Relaxed structures from a DFT study of Si(OMe)4 adsorbed on bare Cu(111)

They can include metastable forms and reference structures, such as a clean host or a free molecule. Learned potentials proposed many of the starting structures, and made any amorphous part.

A slab (C4Cu64H12O4Si), relaxed in r2SCAN+rVV10 with the first 32 atoms held:
85
Lattice="10.07 0 0 -5.035 8.7209 0 0 0 27" pbc="T T F"
Cu 0 1.454 5
Cu 2.518 1.454 5
Cu 5.035 1.454 5
Cu 7.553 1.454 5
Cu -1.259 3.634 5
Cu 1.259 3.634 5
Cu 3.776 3.634 5
Cu 6.294 3.634 5
Cu -2.518 5.814 5
Cu 0 5.814 5
Cu 2.518 5.814 5
Cu 5.035 5.814 5
Cu -3.776 7.994 5
Cu -1.259 7.994 5
Cu 1.259 7.994 5
Cu 3.776 7.994 5
Cu 1.259 0.727 7.056
Cu 3.776 0.727 7.056
Cu 6.294 0.727 7.056
Cu 8.811 0.727 7.056
Cu 0 2.907 7.056
Cu 2.518 2.907 7.056
Cu 5.035 2.907 7.056
Cu 7.553 2.907 7.056
Cu -1.259 5.087 7.056
Cu 1.259 5.087 7.056
Cu 3.776 5.087 7.056
Cu 6.294 5.087 7.056
Cu -2.518 7.267 7.056
Cu 0 7.267 7.056
Cu 2.518 7.267 7.056
Cu 5.035 7.267 7.056
Cu 2.478 0.022 9.087
Cu 5.008 0.011 9.111
Cu 7.504 0.015 9.115
Cu 10.035 0.022 9.091
Cu 1.221 2.199 9.089
Cu 3.734 2.198 9.078
Cu 6.258 2.203 9.088
Cu 8.778 2.202 9.093
Cu -0.039 4.38 9.09
Cu 2.477 4.395 9.111
Cu 5.001 4.382 9.087
Cu 7.517 4.383 9.098
Cu -1.297 6.561 9.089
Cu 1.231 6.567 9.141
Cu 3.729 6.556 9.115
Cu 6.259 6.565 9.091
Cu -0.045 1.48 11.135
Cu 2.468 1.478 11.121
Cu 4.979 1.497 11.094
Cu 7.513 1.5 11.11
Cu 1.199 3.644 11.107
Cu 3.74 3.645 11.094
Cu -1.309 3.659 11.139
Cu 6.25 3.663 11.128
Cu -2.569 5.841 11.137
Cu -0.075 5.826 11.106
Cu 5.01 5.838 11.11
Cu -3.822 8.022 11.134
Cu -1.328 8.017 11.108
Cu 3.752 8.033 11.108
Cu 2.478 5.829 11.208
Cu 1.207 8.033 11.208
O 2.474 5.801 13.465
O 1.191 8.051 13.463
H 4.588 0.57 13.68
H 4.1 4.546 13.676
H 6.174 1.367 13.831
H 2.508 3.764 13.842
C 5.6 0.473 14.083
C 3.093 4.654 14.085
H 8.864 0.311 14.243
H -0.171 4.838 14.232
H -1.055 6.373 14.338
H 4.71 7.494 14.317
Si 1.833 6.927 14.474
C -0.446 5.659 14.903
C 4.109 8.201 14.899
H 5.556 0.35 15.168
H 3.146 4.782 15.169
O 2.952 7.563 15.449
O 0.714 6.293 15.452
H -1.03 5.265 15.733
H 4.702 8.582 15.729

A slab (C4Cu64H12O4Si), relaxed in r2SCAN+rVV10 with the first 32 atoms held:
85
Lattice="10.07 0 0 -5.035 8.7209 0 0 0 27" pbc="T T F"
Cu 0 1.454 5
Cu 2.518 1.454 5
Cu 5.035 1.454 5
Cu 7.553 1.454 5
Cu -1.259 3.634 5
Cu 1.259 3.634 5
Cu 3.776 3.634 5
Cu 6.294 3.634 5
Cu -2.518 5.814 5
Cu 0 5.814 5
Cu 2.518 5.814 5
Cu 5.035 5.814 5
Cu -3.776 7.994 5
Cu -1.259 7.994 5
Cu 1.259 7.994 5
Cu 3.776 7.994 5
Cu 1.259 0.727 7.056
Cu 3.776 0.727 7.056
Cu 6.294 0.727 7.056
Cu 8.811 0.727 7.056
Cu 0 2.907 7.056
Cu 2.518 2.907 7.056
Cu 5.035 2.907 7.056
Cu 7.553 2.907 7.056
Cu -1.259 5.087 7.056
Cu 1.259 5.087 7.056
Cu 3.776 5.087 7.056
Cu 6.294 5.087 7.056
Cu -2.518 7.267 7.056
Cu 0 7.267 7.056
Cu 2.518 7.267 7.056
Cu 5.035 7.267 7.056
Cu 2.477 0.022 9.083
Cu 4.998 0.022 9.087
Cu 7.518 0.023 9.091
Cu 10.034 0.019 9.085
Cu 1.222 2.209 9.103
Cu 3.74 2.198 9.088
Cu 6.257 2.202 9.095
Cu 8.773 2.201 9.09
Cu -0.031 4.388 9.128
Cu 2.474 4.386 9.122
Cu 5 4.381 9.087
Cu 7.514 4.383 9.088
Cu -1.286 6.556 9.107
Cu 1.219 6.555 9.128
Cu 3.731 6.559 9.104
Cu 6.259 6.565 9.082
Cu -0.054 1.468 11.106
Cu 2.477 1.472 11.118
Cu 4.989 1.483 11.131
Cu 7.502 1.482 11.133
Cu 3.748 3.647 11.104
Cu -1.327 3.651 11.107
Cu 6.247 3.659 11.129
Cu -2.581 5.839 11.111
Cu 5.004 5.842 11.103
Cu -3.824 8.021 11.123
Cu -1.315 8.039 11.099
Cu 1.213 8.047 11.106
Cu 3.734 8.031 11.118
Cu 1.215 3.642 11.171
Cu -0.061 5.849 11.195
Cu 2.487 5.848 11.173
O -0.07 5.918 13.568
H -1.587 7.287 13.649
O 1.149 3.572 13.726
O 2.56 5.818 13.69
H 0.473 1.645 13.797
H 4.085 4.404 13.843
H 4.583 6.109 13.787
H -0.799 2.87 13.97
H 0.011 7.944 14.055
C 0.226 2.608 14.247
Si 1.191 5.113 14.223
C 3.843 5.414 14.187
C -0.65 7.082 14.171
H -0.855 6.894 15.228
H 0.322 2.549 15.334
H 3.858 5.446 15.28
O 1.125 5.122 15.847
H 1.951 7.029 16.103
C 1.517 6.206 16.678
H 0.649 6.578 17.226
H 2.258 5.851 17.397

A slab (C4Cu64H12O4Si), relaxed in r2SCAN+rVV10 with the first 32 atoms held:
85
Lattice="10.07 0 0 -5.035 8.7209 0 0 0 27" pbc="T T F"
Cu 0 1.454 5
Cu 2.518 1.454 5
Cu 5.035 1.454 5
Cu 7.553 1.454 5
Cu -1.259 3.634 5
Cu 1.259 3.634 5
Cu 3.776 3.634 5
Cu 6.294 3.634 5
Cu -2.518 5.814 5
Cu 0 5.814 5
Cu 2.518 5.814 5
Cu 5.035 5.814 5
Cu -3.776 7.994 5
Cu -1.259 7.994 5
Cu 1.259 7.994 5
Cu 3.776 7.994 5
Cu 1.259 0.727 7.056
Cu 3.776 0.727 7.056
Cu 6.294 0.727 7.056
Cu 8.811 0.727 7.056
Cu 0 2.907 7.056
Cu 2.518 2.907 7.056
Cu 5.035 2.907 7.056
Cu 7.553 2.907 7.056
Cu -1.259 5.087 7.056
Cu 1.259 5.087 7.056
Cu 3.776 5.087 7.056
Cu 6.294 5.087 7.056
Cu -2.518 7.267 7.056
Cu 0 7.267 7.056
Cu 2.518 7.267 7.056
Cu 5.035 7.267 7.056
Cu 2.476 0.019 9.078
Cu 5 0.022 9.09
Cu 7.517 0.02 9.092
Cu 10.031 0.02 9.088
Cu 1.22 2.215 9.108
Cu 3.741 2.201 9.088
Cu 6.257 2.204 9.095
Cu 8.773 2.203 9.094
Cu -0.03 4.386 9.142
Cu 2.471 4.379 9.111
Cu 5.001 4.386 9.087
Cu 7.516 4.38 9.092
Cu -1.288 6.555 9.107
Cu 1.211 6.557 9.116
Cu 3.74 6.563 9.091
Cu 6.253 6.565 9.087
Cu -0.053 1.468 11.108
Cu 2.479 1.465 11.099
Cu 4.991 1.482 11.129
Cu 7.5 1.476 11.125
Cu -1.331 3.65 11.125
Cu 3.753 3.659 11.102
Cu 6.241 3.661 11.131
Cu -2.588 5.842 11.1
Cu 4.987 5.843 11.131
Cu 2.489 5.854 11.113
Cu -3.827 8.023 11.121
Cu -1.313 8.04 11.098
Cu 1.216 8.037 11.12
Cu 3.73 8.023 11.131
Cu 1.225 3.652 11.199
Cu -0.055 5.858 11.2
O 1.317 3.697 13.496
O -0.157 5.849 13.559
H 2.151 1.819 13.704
H -0.914 7.746 13.73
H -2.137 6.453 13.802
H 3.268 3.187 13.911
H -0.684 1.579 14.004
H 7.642 1.855 14.097
C 2.262 2.821 14.128
C -1.132 6.748 14.116
O -1.313 3.562 14.162
Si 0.061 4.397 14.277
C 8.608 2.182 14.484
H 2.094 2.787 15.207
H -1.07 6.747 15.208
H 8.64 2.039 15.568
O 0.425 4.587 15.853
H 2.456 5.08 15.868
H 1.343 6.458 15.922
C 1.499 5.431 16.263
H 1.536 5.417 17.351

A slab (C4Cu64H12O4Si), relaxed in r2SCAN+rVV10 with the first 32 atoms held:
85
Lattice="10.07 0 0 -5.035 8.7209 0 0 0 27" pbc="T T F"
Cu 0 1.454 5
Cu 2.518 1.454 5
Cu 5.035 1.454 5
Cu 7.553 1.454 5
Cu -1.259 3.634 5
Cu 1.259 3.634 5
Cu 3.776 3.634 5
Cu 6.294 3.634 5
Cu -2.518 5.814 5
Cu 0 5.814 5
Cu 2.518 5.814 5
Cu 5.035 5.814 5
Cu -3.776 7.994 5
Cu -1.259 7.994 5
Cu 1.259 7.994 5
Cu 3.776 7.994 5
Cu 1.259 0.727 7.056
Cu 3.776 0.727 7.056
Cu 6.294 0.727 7.056
Cu 8.811 0.727 7.056
Cu 0 2.907 7.056
Cu 2.518 2.907 7.056
Cu 5.035 2.907 7.056
Cu 7.553 2.907 7.056
Cu -1.259 5.087 7.056
Cu 1.259 5.087 7.056
Cu 3.776 5.087 7.056
Cu 6.294 5.087 7.056
Cu -2.518 7.267 7.056
Cu 0 7.267 7.056
Cu 2.518 7.267 7.056
Cu 5.035 7.267 7.056
Cu 2.488 0.018 9.103
Cu 5 0.014 9.129
Cu 7.506 0.016 9.107
Cu 10.031 0.024 9.081
Cu 1.221 2.199 9.084
Cu 3.737 2.203 9.089
Cu 6.256 2.203 9.089
Cu 8.779 2.202 9.085
Cu -0.037 4.389 9.103
Cu 2.481 4.381 9.088
Cu 4.997 4.381 9.095
Cu 7.515 4.379 9.091
Cu -1.291 6.567 9.123
Cu 1.215 6.568 9.127
Cu 3.741 6.562 9.087
Cu 6.255 6.562 9.087
Cu -0.045 1.481 11.123
Cu 2.465 1.492 11.117
Cu 4.984 1.506 11.107
Cu 7.514 1.496 11.099
Cu 1.218 3.648 11.107
Cu -1.312 3.652 11.119
Cu 3.73 3.662 11.131
Cu 6.243 3.663 11.133
Cu -2.584 5.828 11.105
Cu 2.491 5.83 11.107
Cu 4.986 5.839 11.129
Cu -3.84 8.022 11.102
Cu 3.745 8.019 11.11
Cu -0.05 5.822 11.169
Cu -1.323 8.03 11.177
Cu 1.225 8.027 11.193
H 7.819 0.711 13.64
O 1.246 8.086 13.566
O 0.003 5.753 13.742
O -1.387 8.009 13.678
H 0.68 3.826 13.815
H -2.932 6.616 13.847
H -3.406 8.327 13.78
H 1.952 5.052 13.982
H 6.234 1.391 14.062
C 6.883 0.518 14.169
Si -0.025 7.299 14.223
C -2.674 7.625 14.184
C 0.928 4.79 14.263
H 7.094 0.324 15.223
H 0.836 4.734 15.35
H -2.684 7.666 15.276
O 0.035 7.327 15.849
H 4.245 0.518 16.073
C -0.346 8.43 16.661
H 5.564 0.096 17.187
H -1.076 8.089 17.398

The free adsorbate (C4H12O4Si), relaxed in r2SCAN+rVV10:
21
C4H12O4Si
Si 0 0 0
C 2.259 1.296 0.506
O 1.106 0.636 1.008
H 2.83 1.668 1.356
H 2.888 0.612 -0.072
H 1.987 2.14 -0.136
C -2.258 -1.295 0.513
O -1.103 -0.634 1.012
H -2.825 -1.669 1.365
H -2.89 -0.611 -0.06
H -1.988 -2.138 -0.13
C 1.295 -2.259 -0.509
O 0.634 -1.105 -1.01
H 0.612 -2.888 0.069
H 2.14 -1.988 0.131
H 1.665 -2.83 -1.36
C -1.296 2.258 -0.51
O -0.636 1.104 -1.01
H -1.665 2.829 -1.361
H -2.141 1.989 0.13
H -0.612 2.887 0.068

A slab (C4Cu64H12O4Si), relaxed in rev-vdW-DF2 with the first 32 atoms held:
85
Lattice="10.204 0 0 -5.102 8.8369 0 0 0 27.3591" pbc="T T F"
Cu 0 1.473 5.066
Cu 2.551 1.473 5.066
Cu 5.102 1.473 5.066
Cu 7.653 1.473 5.066
Cu -1.276 3.682 5.066
Cu 1.276 3.682 5.066
Cu 3.826 3.682 5.066
Cu 6.378 3.682 5.066
Cu -2.551 5.891 5.066
Cu 0 5.891 5.066
Cu 2.551 5.891 5.066
Cu 5.102 5.891 5.066
Cu -3.826 8.1 5.066
Cu -1.276 8.1 5.066
Cu 1.276 8.1 5.066
Cu 3.826 8.1 5.066
Cu 1.276 0.737 7.15
Cu 3.826 0.737 7.15
Cu 6.378 0.737 7.15
Cu 8.928 0.737 7.15
Cu 0 2.946 7.15
Cu 2.551 2.946 7.15
Cu 5.102 2.946 7.15
Cu 7.653 2.946 7.15
Cu -1.276 5.155 7.15
Cu 1.276 5.155 7.15
Cu 3.826 5.155 7.15
Cu 6.378 5.155 7.15
Cu -2.551 7.364 7.15
Cu 0 7.364 7.15
Cu 2.552 7.364 7.15
Cu 5.102 7.364 7.15
Cu 2.516 0.02 9.208
Cu 5.077 0.01 9.227
Cu 7.609 0.014 9.232
Cu 10.173 0.02 9.21
Cu 1.242 2.226 9.208
Cu 3.788 2.226 9.196
Cu 6.345 2.231 9.207
Cu 8.899 2.229 9.211
Cu -0.035 4.437 9.209
Cu 5.071 4.439 9.206
Cu 7.621 4.44 9.216
Cu 2.514 4.451 9.227
Cu -1.311 6.647 9.208
Cu 3.783 6.641 9.232
Cu 6.346 6.65 9.21
Cu 1.25 6.653 9.255
Cu 5.052 1.512 11.24
Cu 3.795 3.693 11.24
Cu -0.039 1.496 11.283
Cu 2.508 1.495 11.272
Cu 7.619 1.515 11.257
Cu -1.319 3.705 11.286
Cu 1.224 3.691 11.256
Cu 6.339 3.709 11.278
Cu -2.596 5.915 11.285
Cu -0.065 5.903 11.256
Cu 2.515 5.906 11.349
Cu 5.079 5.913 11.262
Cu -3.866 8.125 11.282
Cu -1.334 8.122 11.261
Cu 1.232 8.136 11.349
Cu 3.806 8.134 11.256
O 2.484 5.874 13.709
O 1.254 8.17 13.707
H 4.82 0.719 13.845
H 4.021 4.488 13.843
H 6.466 1.373 14.127
H 2.376 3.835 14.139
C 5.796 0.521 14.315
C 3.048 4.688 14.319
H 9.085 0.229 14.522
H -0.249 4.988 14.531
H -1.06 6.578 14.63
H 4.8 7.479 14.619
Si 1.87 7.023 14.726
C -0.472 5.838 15.198
C 4.211 8.217 15.189
H 5.661 0.384 15.399
H 3.191 4.83 15.402
O 0.731 6.421 15.722
O 3.013 7.629 15.717
H 4.806 8.576 16.038
H -1.065 5.482 16.051

A slab (C4Cu64H12O4Si), relaxed in vdW-DF2 with the first 32 atoms held:
85
Lattice="10.6168 0 0 -5.3084 9.1944 0 0 0 28.4661" pbc="T T F"
Cu 0 1.533 5.271
Cu 2.655 1.533 5.271
Cu 5.308 1.533 5.271
Cu 7.963 1.533 5.271
Cu -1.327 3.831 5.271
Cu 1.327 3.831 5.271
Cu 3.981 3.831 5.271
Cu 6.636 3.831 5.271
Cu -2.655 6.13 5.271
Cu 0 6.13 5.271
Cu 2.655 6.13 5.271
Cu 5.308 6.13 5.271
Cu -3.981 8.428 5.271
Cu -1.327 8.428 5.271
Cu 1.327 8.428 5.271
Cu 3.981 8.428 5.271
Cu 1.327 0.766 7.439
Cu 3.981 0.766 7.439
Cu 6.636 0.766 7.439
Cu 9.289 0.766 7.439
Cu 0 3.065 7.439
Cu 2.655 3.065 7.439
Cu 5.308 3.065 7.439
Cu 7.963 3.065 7.439
Cu -1.327 5.363 7.439
Cu 1.327 5.363 7.439
Cu 3.981 5.363 7.439
Cu 6.636 5.363 7.439
Cu -2.655 7.662 7.439
Cu 0 7.662 7.439
Cu 2.655 7.662 7.439
Cu 5.308 7.662 7.439
Cu 2.63 0.012 9.583
Cu 5.291 0.005 9.597
Cu 7.932 0.009 9.599
Cu 10.596 0.013 9.582
Cu 1.305 2.307 9.579
Cu 3.953 2.31 9.57
Cu 6.612 2.315 9.578
Cu 9.271 2.314 9.582
Cu -0.026 4.612 9.58
Cu 2.628 4.621 9.595
Cu 5.288 4.613 9.579
Cu 7.939 4.613 9.589
Cu -1.354 6.91 9.582
Cu 1.308 6.914 9.619
Cu 3.95 6.905 9.602
Cu 6.612 6.912 9.585
Cu -0.022 1.544 11.748
Cu 2.63 1.544 11.74
Cu 5.275 1.558 11.709
Cu 7.947 1.565 11.715
Cu 1.291 3.829 11.713
Cu 3.967 3.834 11.71
Cu 6.612 3.849 11.744
Cu -0.048 6.133 11.723
Cu 5.295 6.142 11.738
Cu -1.363 8.44 11.736
Cu 3.977 8.45 11.723
Cu -1.354 3.846 11.75
Cu -2.683 6.144 11.754
Cu 2.631 6.137 11.788
Cu -4.003 8.442 11.752
Cu 1.303 8.451 11.789
O 2.421 6.074 14.445
O 1.471 8.511 14.444
H 5.512 0.962 14.477
H 3.719 4.452 14.515
H 2.008 4.053 14.803
H 7.214 1.325 14.855
C 6.399 0.615 15.009
C 2.801 4.775 15.008
H -0.457 5.535 15.346
H 4.371 9.05 15.286
H -1.038 7.214 15.438
H 4.954 7.373 15.396
Si 1.956 7.297 15.466
C 4.473 8.185 15.948
C -0.55 6.41 15.996
H 6.177 0.53 16.075
H 2.968 4.846 16.085
O 0.753 6.837 16.486
O 3.177 7.766 16.461
H 5.085 8.455 16.806
H -1.151 6.153 16.867

The free adsorbate (C4H12O4Si), relaxed in rev-vdW-DF2:
21
C4H12O4Si
Si 0 0 0
C -1.311 -1.864 1.44
O -0.476 -0.707 1.395
H -1.456 -2.133 2.495
H -2.291 -1.66 0.981
H -0.843 -2.713 0.917
C -1.306 0.697 -2.253
O -1.342 0.228 -0.906
H -2.341 0.772 -2.611
H -0.835 1.692 -2.316
H -0.75 -0.001 -2.898
C 2.373 -1.184 -0.484
O 1.034 -0.898 -0.891
H 2.832 -1.813 -1.258
H 2.39 -1.728 0.474
H 2.958 -0.257 -0.378
C 0.244 2.351 1.298
O 0.783 1.378 0.402
H -0.713 2.749 0.924
H 0.084 1.919 2.298
H 0.966 3.175 1.372

The free adsorbate (C4H12O4Si), relaxed in vdW-DF2:
21
C4H12O4Si
Si 0 0 0
C -1.338 -1.889 1.454
O -0.484 -0.717 1.4
H -1.463 -2.149 2.504
H -2.311 -1.674 1.01
H -0.877 -2.728 0.927
C -1.316 0.703 -2.291
O -1.346 0.229 -0.92
H -2.349 0.775 -2.63
H -0.847 1.689 -2.35
H -0.769 0.004 -2.926
C 2.412 -1.193 -0.486
O 1.049 -0.902 -0.892
H 2.853 -1.818 -1.261
H 2.425 -1.732 0.464
H 2.987 -0.271 -0.387
C 0.242 2.38 1.323
O 0.782 1.389 0.41
H -0.71 2.769 0.954
H 0.096 1.947 2.314
H 0.965 3.192 1.381
